Relaxed structures from a DFT study of the reaction SiH4(g) → SiH3* + H* (dissociative adsorption; SiH3 goes to the As atom and H to the Ga atom) at a threefold atom at the trench's edge and the dimer atom that it bears (bare Ga and bare As) on clean GaAs(001)-β2(2×4)

They can include metastable forms and reference structures, such as a clean host or a free molecule. Learned potentials proposed many of the starting structures, and made any amorphous part.

A slab (As56Ga44H28Si), relaxed in r2SCAN+rVV10 with the first 56 atoms held:
129
Lattice="15.9741 0 0 0 15.9741 0 0 0 25" pbc="T T F"
H 0.833 0 6
H 3.16 0 6
H 7.154 0 6
H 8.82 0 6
H 11.147 0 6
H 15.141 0 6
H 3.16 3.994 6
H 4.827 3.994 6
H 7.154 3.994 6
H 11.147 3.994 6
H 12.814 3.994 6
H 15.141 3.994 6
H 0.833 7.987 6
H 3.16 7.987 6
H 7.154 7.987 6
H 8.82 7.987 6
H 11.147 7.987 6
H 15.141 7.987 6
H 3.16 11.981 6
H 4.827 11.981 6
H 7.154 11.981 6
H 11.147 11.981 6
H 12.814 11.981 6
H 15.141 11.981 6
As 1.997 0 6.994
As 5.99 0 6.994
As 9.984 0 6.994
As 13.977 0 6.994
As 1.997 3.994 6.994
As 5.99 3.994 6.994
As 9.984 3.994 6.994
As 13.977 3.994 6.994
As 1.997 7.987 6.994
As 5.99 7.987 6.994
As 9.984 7.987 6.994
As 13.977 7.987 6.994
As 1.997 11.981 6.994
As 5.99 11.981 6.994
As 9.984 11.981 6.994
As 13.977 11.981 6.994
Ga 1.997 1.997 8.406
Ga 5.99 1.997 8.406
Ga 9.984 1.997 8.406
Ga 13.977 1.997 8.406
Ga 1.997 5.99 8.406
Ga 5.99 5.99 8.406
Ga 9.984 5.99 8.406
Ga 13.977 5.99 8.406
Ga 1.997 9.984 8.406
Ga 5.99 9.984 8.406
Ga 9.984 9.984 8.406
Ga 13.977 9.984 8.406
Ga 1.997 13.977 8.406
Ga 5.99 13.977 8.406
Ga 9.984 13.977 8.406
Ga 13.977 13.977 8.406
As 4.015 2.008 9.809
As 11.972 1.963 9.761
As 0.047 2.078 9.761
As 8.004 2.076 9.803
As 8.002 5.907 9.803
As 4.015 5.98 9.812
As 4.015 9.992 9.81
As 11.972 9.953 9.76
As 0.047 10.061 9.761
As 8.002 10.066 9.8
As 8.005 13.896 9.806
As 4.015 13.965 9.811
As 12.046 5.991 9.906
As 15.956 5.951 9.898
As 15.955 13.939 9.899
As 12.047 13.98 9.907
Ga 8.055 0 11.073
Ga 8.048 7.987 11.065
Ga 4.078 0 11.157
Ga 12.331 0.076 11.234
Ga 15.786 0.106 11.163
Ga 4.079 7.986 11.163
Ga 12.319 8.064 11.231
Ga 15.789 8.089 11.164
Ga 12.197 3.887 11.275
Ga 4.105 3.993 11.29
Ga 8.047 3.99 11.345
Ga 12.2 11.878 11.273
Ga 4.103 11.977 11.288
Ga 8.051 11.977 11.347
Ga 15.922 3.922 11.353
Ga 15.92 11.906 11.353
As 10.148 0.002 12.423
As 10.131 7.999 12.399
As 1.951 0.011 12.452
As 1.95 7.997 12.459
As 6.091 7.982 12.471
As 6.088 15.972 12.467
As 14.078 0.739 12.82
As 14.036 3.278 12.815
As 2.094 3.99 12.766
As 6.067 3.992 12.847
As 10.078 3.974 12.756
As 14.072 8.719 12.814
As 14.033 11.258 12.817
As 2.093 11.975 12.764
As 6.066 11.975 12.846
As 10.084 11.97 12.773
Ga 9.468 1.845 13.816
Ga 2.685 1.851 13.822
Ga 2.683 6.139 13.806
Ga 9.563 6.135 13.827
Ga 2.689 9.838 13.824
Ga 9.468 9.832 13.814
Ga 2.673 14.127 13.802
Ga 9.471 14.118 13.801
Ga 6.082 1.793 14.104
Ga 6.102 6.19 14.111
Ga 6.09 9.776 14.108
Ga 6.08 14.175 14.101
H 11.576 6.075 14.694
As 4.137 1.248 15.611
As 8.027 1.246 15.619
As 4.139 6.726 15.598
As 8.056 6.715 15.609
As 4.143 9.235 15.612
As 8.039 9.226 15.622
As 4.128 14.714 15.598
As 8.03 14.71 15.609
H 13.636 6.658 15.797
H 11.735 8.203 15.812
Si 12.165 6.787 15.883
H 11.628 6.132 17.096

A slab (As56Ga44H28Si), relaxed in r2SCAN+rVV10 with the first 56 atoms held:
129
Lattice="15.9741 0 0 0 15.9741 0 0 0 25" pbc="T T F"
H 0.833 0 6
H 3.16 0 6
H 7.154 0 6
H 8.82 0 6
H 11.147 0 6
H 15.141 0 6
H 3.16 3.994 6
H 4.827 3.994 6
H 7.154 3.994 6
H 11.147 3.994 6
H 12.814 3.994 6
H 15.141 3.994 6
H 0.833 7.987 6
H 3.16 7.987 6
H 7.154 7.987 6
H 8.82 7.987 6
H 11.147 7.987 6
H 15.141 7.987 6
H 3.16 11.981 6
H 4.827 11.981 6
H 7.154 11.981 6
H 11.147 11.981 6
H 12.814 11.981 6
H 15.141 11.981 6
As 1.997 0 6.994
As 5.99 0 6.994
As 9.984 0 6.994
As 13.977 0 6.994
As 1.997 3.994 6.994
As 5.99 3.994 6.994
As 9.984 3.994 6.994
As 13.977 3.994 6.994
As 1.997 7.987 6.994
As 5.99 7.987 6.994
As 9.984 7.987 6.994
As 13.977 7.987 6.994
As 1.997 11.981 6.994
As 5.99 11.981 6.994
As 9.984 11.981 6.994
As 13.977 11.981 6.994
Ga 1.997 1.997 8.406
Ga 5.99 1.997 8.406
Ga 9.984 1.997 8.406
Ga 13.977 1.997 8.406
Ga 1.997 5.99 8.406
Ga 5.99 5.99 8.406
Ga 9.984 5.99 8.406
Ga 13.977 5.99 8.406
Ga 1.997 9.984 8.406
Ga 5.99 9.984 8.406
Ga 9.984 9.984 8.406
Ga 13.977 9.984 8.406
Ga 1.997 13.977 8.406
Ga 5.99 13.977 8.406
Ga 9.984 13.977 8.406
Ga 13.977 13.977 8.406
As 4.015 2.009 9.807
As 11.971 1.963 9.762
As 0.047 2.077 9.759
As 8.006 2.078 9.805
As 8.005 5.909 9.807
As 4.015 5.978 9.81
As 11.971 9.947 9.761
As 4.014 9.994 9.806
As 0.048 10.061 9.758
As 8.005 10.062 9.804
As 8.005 13.898 9.806
As 4.014 13.965 9.808
As 12.047 5.988 9.908
As 15.956 5.951 9.897
As 15.956 13.939 9.898
As 12.048 13.977 9.906
Ga 8.057 0.001 11.075
Ga 8.054 7.986 11.075
Ga 4.077 0 11.152
Ga 12.331 0.073 11.232
Ga 15.785 0.105 11.161
Ga 4.077 7.987 11.154
Ga 12.328 8.058 11.234
Ga 15.786 8.09 11.161
Ga 12.198 3.886 11.278
Ga 4.103 3.993 11.29
Ga 12.204 11.873 11.269
Ga 15.919 11.906 11.349
Ga 4.098 11.979 11.284
Ga 8.048 11.979 11.345
Ga 15.919 3.921 11.35
Ga 8.049 3.993 11.352
As 1.951 0.011 12.448
As 10.147 0.009 12.427
As 1.951 8 12.449
As 10.145 7.991 12.429
As 6.086 -0.001 12.463
As 6.084 7.982 12.465
As 14.078 0.731 12.818
As 14.037 3.272 12.816
As 2.092 3.991 12.763
As 6.064 3.988 12.849
As 10.078 3.985 12.784
As 14.078 8.715 12.817
As 14.037 11.255 12.813
As 2.09 11.976 12.759
As 6.059 11.976 12.837
As 10.084 11.971 12.766
Ga 2.682 1.85 13.821
Ga 9.458 1.846 13.829
Ga 2.671 6.143 13.803
Ga 9.468 6.134 13.812
Ga 2.684 9.839 13.82
Ga 9.461 9.84 13.813
Ga 2.668 14.128 13.802
Ga 9.469 14.118 13.793
Ga 6.073 1.787 14.108
Ga 6.073 6.188 14.103
Ga 6.072 9.78 14.098
Ga 6.069 14.172 14.092
As 4.131 1.246 15.615
As 8.014 1.219 15.622
As 4.125 6.728 15.602
As 8.018 6.746 15.609
As 4.133 9.236 15.613
As 8.015 9.254 15.615
As 4.125 14.712 15.598
As 8.02 14.687 15.602
H 9.942 3.979 16.455
H 7.802 3.987 17.589
Si 9.271 3.987 17.782
H 9.679 2.778 18.535
H 9.682 5.202 18.525
